Relaxed structures: R-3 NaBiO3(0001) on P63/mmc MoSe2(0001)

1 cell of NaBiO3(0001) on 3 of MoSe2(0001), with [11-20] along [1-100]; the film is strained by +2.8% and +2.8% in the plane and −2.1% along its normal. The learned potential PET-MAD placed the film on the substrate, for up to three pairs of terminations. DFT then relaxed up to 6 Å on each side of the interface, with the rest of the substrate held and the rest of the film rigid, and the same atoms of each slab alone.

The interface (8 Bi, 12 Mo, 8 Na, 24 O and 24 Se atoms), relaxed in r2SCAN+rVV10:
76
Lattice="0 5.733 0 -4.9649 -2.8665 0 0 0 57.6" pbc="T T F"
Se -4.96 0.955 6.645
Se -1.65 0.955 6.645
Se -3.305 3.822 6.645
Mo -4.962 -0.956 8.3
Mo -3.307 1.91 8.3
Mo -1.652 4.777 8.3
Se -4.963 0.954 9.949
Se -1.653 0.954 9.949
Se -3.308 3.821 9.949
Se -1.655 -0.956 13.233
Se -3.31 1.911 13.233
Se 0 1.911 13.233
Mo -3.31 -1.911 14.893
Mo -1.655 0.955 14.893
Mo 0 3.822 14.893
Se -1.655 -0.956 16.552
Se -3.31 1.911 16.552
Se 0 1.911 16.552
Se -3.31 -1.911 19.797
Se -1.655 0.955 19.797
Se 0 3.822 19.797
Mo -1.655 -0.956 21.456
Mo -3.31 1.911 21.456
Mo 0 1.911 21.456
Se -3.31 -1.911 23.115
Se -1.655 0.955 23.115
Se 0 3.822 23.115
Se -1.688 -0.944 26.341
Se -3.342 1.92 26.341
Se -0.036 1.922 26.342
Mo -3.343 -1.901 27.992
Mo -1.689 0.965 27.997
Mo -0.034 3.834 27.995
Se -1.683 -0.942 29.649
Se -3.344 1.915 29.649
Se -0.041 1.927 29.646
Na -3.425 -1.895 32.141
O -0.389 -0.092 32.626
O -3.391 0.307 32.615
O -1.538 2.707 32.617
Bi -0.118 3.84 33.691
Bi -1.779 0.975 33.873
O -1.528 -0.858 34.944
O -3.488 1.676 34.947
O -0.326 2.11 34.951
Na -3.444 -1.889 35.899
Na -0.165 3.847 36.873
O -3.29 -0.189 37.764
O -0.074 0.297 37.764
O -2.102 2.838 37.764
Bi -1.822 0.982 38.751
Bi -3.477 -1.884 39.113
O -2.007 -0.713 40.099
O -0.261 1.669 40.1
O -3.198 1.991 40.099
Na -0.165 3.849 41.014
Na -1.824 0.981 41.952
O -3.757 -0.029 42.866
O -4.945 2.677 42.866
O -1.729 3.163 42.866
Bi -3.477 -1.885 43.853
Bi -0.167 3.849 44.215
O -4.853 -0.875 45.201
O -3.662 2.153 45.201
O -1.916 4.535 45.202
Na -1.82 0.982 46.116
Na -3.483 -1.887 47.076
O -0.433 -0.063 48.03
O -3.424 0.298 48.03
O -1.616 2.707 48.03
Bi -0.169 3.848 49.119
Bi -1.825 0.982 49.287
O -1.572 -0.824 50.356
O -3.514 1.665 50.358
O -0.387 2.102 50.357
Na -3.481 -1.884 50.967

The strained slab of R-3 NaBiO3(0001) alone (8 Bi, 8 Na and 24 O atoms), relaxed in r2SCAN+rVV10:
40
Lattice="0 5.733 0 -4.9649 -2.8665 0 0 0 32" pbc="T T F"
Na -3.544 -1.882 6.51
O -0.487 -0.076 7.131
O -3.508 0.301 7.132
O -1.671 2.729 7.131
Bi -0.234 3.851 8.199
Bi -1.889 0.985 8.367
O -1.629 -0.834 9.456
O -3.594 1.67 9.456
O -0.443 2.119 9.456
Na -3.545 -1.881 10.397
Na -0.236 3.854 11.38
O -3.358 -0.183 12.273
O -0.142 0.302 12.273
O -2.17 2.844 12.273
Bi -1.889 0.988 13.26
Bi -3.545 -1.878 13.623
O -2.075 -0.708 14.608
O -0.329 1.675 14.609
O -3.266 1.997 14.608
Na -0.233 3.854 15.524
Na -1.892 0.987 16.461
O -3.825 -0.023 17.375
O -1.797 3.169 17.375
O -0.048 5.55 17.376
Bi -3.544 -1.879 18.363
Bi -0.235 3.855 18.725
O -4.921 -0.869 19.711
O -3.73 2.159 19.71
O -1.984 4.541 19.711
Na -1.888 0.988 20.626
Na -3.551 -1.881 21.585
O -0.501 -0.057 22.539
O -3.492 0.304 22.54
O -1.684 2.713 22.54
Bi -0.237 3.854 23.628
Bi -1.893 0.988 23.797
O -1.64 -0.819 24.866
O -3.582 1.671 24.867
O -0.455 2.108 24.866
Na -3.549 -1.878 25.477
